Relaxed structures from a DFT study of these cases:
- the reaction [C4H12NSi]* + Ru(dmbd)(CO)3 → [C4H12NSi]Ru(dmbd)(CO)2* + CO (Ru(dmbd)(CO)3 = tricarbonyl(2,3-dimethylbutadiene)ruthenium) at a full inhibitor layer of bis(dimethylamino)dimethylsilane (bound by SiMe2(NMe2)2 + H* → SiC4H12N* + C2H7N; 2.1 per nm²) on amorphous SiO2 with 4.1 OH per nm²
- tricarbonyl(2,3-dimethylbutadiene)ruthenium adsorbed on a full inhibitor layer of bis(dimethylamino)dimethylsilane (bound by SiMe2(NMe2)2 + H* → SiC4H12N* + C2H7N; 2.1 per nm²) on amorphous SiO2 with 4.1 OH per nm²
- the reaction [C4H12NSi]* + Ru(dmbd)(CO)3 → [C4H12NSi]Ru(dmbd)(CO)2* + CO (Ru(dmbd)(CO)3 = tricarbonyl(2,3-dimethylbutadiene)ruthenium) at a full inhibitor layer of bis(dimethylamino)dimethylsilane (bound by SiMe2(NMe2)2 + H* → SiC4H12N* + C2H7N; 2.1 per nm²), less one molecule per cell, on amorphous SiO2 with 4.1 OH per nm²
- tricarbonyl(2,3-dimethylbutadiene)ruthenium adsorbed on a full inhibitor layer of bis(dimethylamino)dimethylsilane (bound by SiMe2(NMe2)2 + H* → SiC4H12N* + C2H7N; 2.1 per nm²), less one molecule per cell, on amorphous SiO2 with 4.1 OH per nm²
- the reaction O-H* + Ru(dmbd)(CO)3 → O-Ru(CO)3(dmbd·H)* (Ru(dmbd)(CO)3 = tricarbonyl(2,3-dimethylbutadiene)ruthenium) at a full inhibitor layer of bis(dimethylamino)dimethylsilane (bound by SiMe2(NMe2)2 + H* → SiC4H12N* + C2H7N; 2.1 per nm²), less one molecule per cell, on amorphous SiO2 with 4.1 OH per nm²
- the reaction O-H* + Ru(dmbd)(CO)3 → O-Ru(CO)3(dmbd·H)* (Ru(dmbd)(CO)3 = tricarbonyl(2,3-dimethylbutadiene)ruthenium) at a full inhibitor layer of bis(dimethylamino)dimethylsilane (bound by SiMe2(NMe2)2 + H* → SiC4H12N* + C2H7N; 2.1 per nm²) on amorphous SiO2 with 4.1 OH per nm²
- the reaction Ru(dmbd)(CO)3 → Ru(dmbd)(CO)2* + CO (Ru(dmbd)(CO)3 = tricarbonyl(2,3-dimethylbutadiene)ruthenium) at a full inhibitor layer of bis(dimethylamino)dimethylsilane (bound by SiMe2(NMe2)2 + H* → SiC4H12N* + C2H7N; 2.1 per nm²) on amorphous SiO2 with 4.1 OH per nm²

They can include metastable forms and reference structures, such as a clean host or a free molecule. Learned potentials proposed many of the starting structures, and made any amorphous part.

A slab (C8H34N2O60Si31), relaxed in r2SCAN+rVV10 with the first 34 atoms held:
135
Lattice="12.0481 0 0 -0.1842 12.0409 0 0 0 27.5" pbc="T T F"
H 6.495 8.504 6
H 1.397 2.37 6.221
H 5.891 4.253 6.189
H 11.44 11.547 6.235
O 0.269 11.591 6.618
O 0.771 2.226 6.933
O 8.161 3.645 7.092
H 10.633 4.226 7.212
Si 6.606 3.958 7.436
Si 6.571 8.685 7.449
Si 0.771 0.764 7.654
O 7.192 10.182 7.743
H 2.94 4.14 7.884
Si 9.444 3.98 8.027
O 5.941 2.668 8.148
O 7.549 7.546 8.092
O 5.076 8.57 8.086
O 2.237 0.405 8.21
O 6.488 5.182 8.481
O 9.145 0.083 8.704
O 11.695 0.874 8.784
O 9.067 5.368 8.81
O 3.884 10.753 8.875
O 9.703 2.679 8.951
Si 7.654 6.183 8.968
Si 7.948 10.878 9
Si 3.326 0.06 9.347
Si 10.2 1.178 9.301
Si 4.285 9.267 9.312
O 8.806 9.659 9.647
O 2.968 8.441 9.835
O 6.863 11.426 10.101
O 5.329 9.28 10.562
O 2.308 11.819 10.685
Si 3.007 4.295 9.334
O 3.015 5.892 9.468
O 4.473 1.162 9.661
Si 5.364 2.515 9.667
O 4.376 3.741 9.991
O 1.794 3.607 10.165
O 7.304 6.467 10.515
Si 2.857 7.023 10.578
O 6.533 2.629 10.799
O 10.352 1.1 10.901
Si 9.191 9.472 11.213
O 1.426 6.796 11.302
O 10.679 10.009 11.449
O 11.731 3.267 11.589
O 4.144 7.036 11.581
Si 1.298 3.317 11.685
O 9.01 7.965 11.736
Si 7.099 11.49 11.707
O 9.042 3.163 11.809
Si 10.454 2.345 11.946
Si 4.983 8.401 11.919
O 7.97 0.857 12.017
Si 7.603 2.426 12.005
Si 7.676 7.067 11.961
Si 2.008 0.297 12.131
O 8.163 10.348 12.11
O 1.977 1.929 12.222
O 0.317 11.831 12.329
O 6.414 7.95 12.525
O 1.701 4.575 12.662
Si 11.456 10.577 12.739
O 5.862 11.343 12.741
Si 1.173 6.12 12.76
O 3.998 9.253 12.875
O 8 5.913 13.019
O 0.343 9.345 13.206
O 11.702 6.169 13.323
O 2.743 11.619 13.26
O 10.746 1.758 13.414
O 7.054 2.717 13.503
H 4.769 5.902 13.74
O 1.95 7.157 13.765
O 10.402 11.15 13.853
Si 3.363 10.285 13.956
H 5.054 4.229 14.207
Si 1.154 8.486 14.318
H 7.864 10.159 14.31
Si 10.284 0.613 14.449
Si 5.939 11.294 14.399
Si 8.528 5.755 14.548
C 4.717 5.201 14.576
O 8.729 0.908 14.741
O 9.211 4.306 14.733
O 9.688 6.864 14.843
Si 7.391 1.825 14.852
H 3.663 5.119 14.852
Si 11.271 6.554 14.872
O 2.27 9.508 14.88
O 7.113 10.306 14.895
O 6.192 0.751 14.99
O 4.538 10.722 14.952
O 0.027 7.92 15.33
H 8.828 3.777 15.457
O 7.317 6.022 15.566
O 11.123 0.76 15.831
H 1.921 3.476 15.779
O 11.697 5.385 15.86
Si 5.751 5.796 15.988
H 5.207 8.181 15.961
O 7.533 2.759 16.146
H 0.512 2.516 16.2
H 11.386 12.022 16.163
H 4.214 3.345 16.475
H 6.829 3.443 16.478
C 1.238 3.227 16.597
C 5.19 7.399 16.725
H 2.377 6.182 17.005
H 4.182 7.359 17.141
N 5.848 4.479 17.164
Si 0.405 4.77 17.194
H 1.808 2.73 17.383
C 4.662 3.659 17.416
H 10.677 2.63 17.534
H 5.873 7.718 17.516
H 9.392 3.818 17.783
C 1.612 6.06 17.776
H 1.141 7.035 17.915
H 4.953 2.758 17.966
H 3.905 4.189 18.005
C 10.314 3.402 18.213
H 7.411 5.433 18.203
N 11.323 4.424 18.436
C 6.542 4.809 18.413
H 2.112 5.781 18.706
H 6.891 3.892 18.897
H 9.979 6.002 18.929
H 5.887 5.342 19.113
H 10.044 2.919 19.16
C 10.848 5.459 19.334
H 11.634 6.186 19.54
H 10.543 5.017 20.29
